Relaxed structures: BiITe on Cu2WS4

In the stack, the two sheets are strained by up to about 3% to share a cell.

The stack (Bi15Cu16I15S32Te15W8), relaxed in r2SCAN+rVV10:
101
Lattice="15.4834 0 0 0.3063 15.4804 0 0 0 23.8375" pbc="T T F"
S 5.907 0.005 7.02
S 13.646 0.009 7.015
S 2.113 3.873 7.019
S 5.785 3.861 7.015
S 9.856 3.875 7.019
S 13.525 3.865 7.02
S 1.991 7.732 7.011
S 6.06 7.744 7.015
S 9.733 7.737 7.017
S 13.798 7.741 7.016
S 2.262 11.62 7.011
S 5.939 11.609 7.016
S 10.004 11.614 7.017
S 13.676 11.606 7.016
S 2.141 15.477 7.019
S 9.881 15.475 7.019
W 7.741 -0.001 8.295
W 15.481 0.003 8.289
Cu 1.974 1.935 8.296
Cu 5.846 1.934 8.293
Cu 9.716 1.935 8.292
Cu 13.585 1.936 8.293
W 3.951 3.867 8.288
W 11.691 3.871 8.295
Cu 2.051 5.805 8.289
Cu 5.924 5.804 8.285
Cu 9.795 5.805 8.29
Cu 13.664 5.805 8.295
W 0.155 7.744 8.279
W 7.896 7.735 8.286
Cu 2.127 9.675 8.279
Cu 6.001 9.675 8.287
Cu 9.869 9.675 8.294
Cu 13.735 9.676 8.287
W 4.098 11.608 8.28
W 11.84 11.615 8.287
Cu 2.202 13.546 8.29
Cu 6.074 13.545 8.295
Cu 9.942 13.546 8.291
Cu 13.813 13.546 8.287
S 15.669 9.584 9.545
S 4.066 9.766 9.544
S 7.775 1.828 9.578
S 15.513 1.83 9.579
S 3.919 2.04 9.579
S 11.656 2.043 9.58
S 3.986 5.704 9.557
S 11.722 5.699 9.581
S 0.13 5.92 9.575
S 7.868 5.902 9.564
S 7.925 9.559 9.579
S 11.812 9.792 9.579
S 4.126 13.43 9.576
S 11.869 13.446 9.568
S 15.749 13.648 9.561
S 8.015 13.651 9.582
Te 13.413 0.865 13.003
Te 2.075 1.901 13.009
Te 6.222 2.939 13.004
Te 10.37 3.966 13.001
Te 14.515 4.992 13.014
Te 3.179 6.034 13.027
Te 7.332 7.073 13.018
Te 11.486 8.088 13.012
Te 15.637 9.117 13.037
Te 4.306 10.166 13.039
Te 8.455 11.193 13.012
Te 12.609 12.214 13.015
Te 1.281 13.249 13.026
Te 5.425 14.289 13.013
Te 9.57 15.319 13
Bi 8.609 2.232 14.748
Bi 0.307 0.172 14.756
Bi 4.461 1.201 14.755
Bi 12.753 3.264 14.753
Bi 1.423 4.293 14.76
Bi 5.575 5.328 14.759
Bi 9.72 6.36 14.755
Bi 13.87 7.387 14.763
Bi 2.538 8.424 14.775
Bi 6.689 9.461 14.768
Bi 10.837 10.487 14.757
Bi 14.984 11.521 14.767
Bi 3.653 12.559 14.771
Bi 7.803 13.587 14.756
Bi 11.949 14.618 14.751
I 6.843 0.505 16.868
I 10.991 1.534 16.866
I 15.138 2.566 16.868
I 3.806 3.6 16.868
I 7.955 4.633 16.867
I 12.101 5.659 16.869
I 0.77 6.694 16.87
I 4.925 7.73 16.872
I 9.073 8.759 16.871
I 13.22 9.791 16.868
I 1.891 10.827 16.873
I 6.041 11.862 16.874
I 10.187 12.887 16.867
I 14.336 13.92 16.868
I 3 14.958 16.871
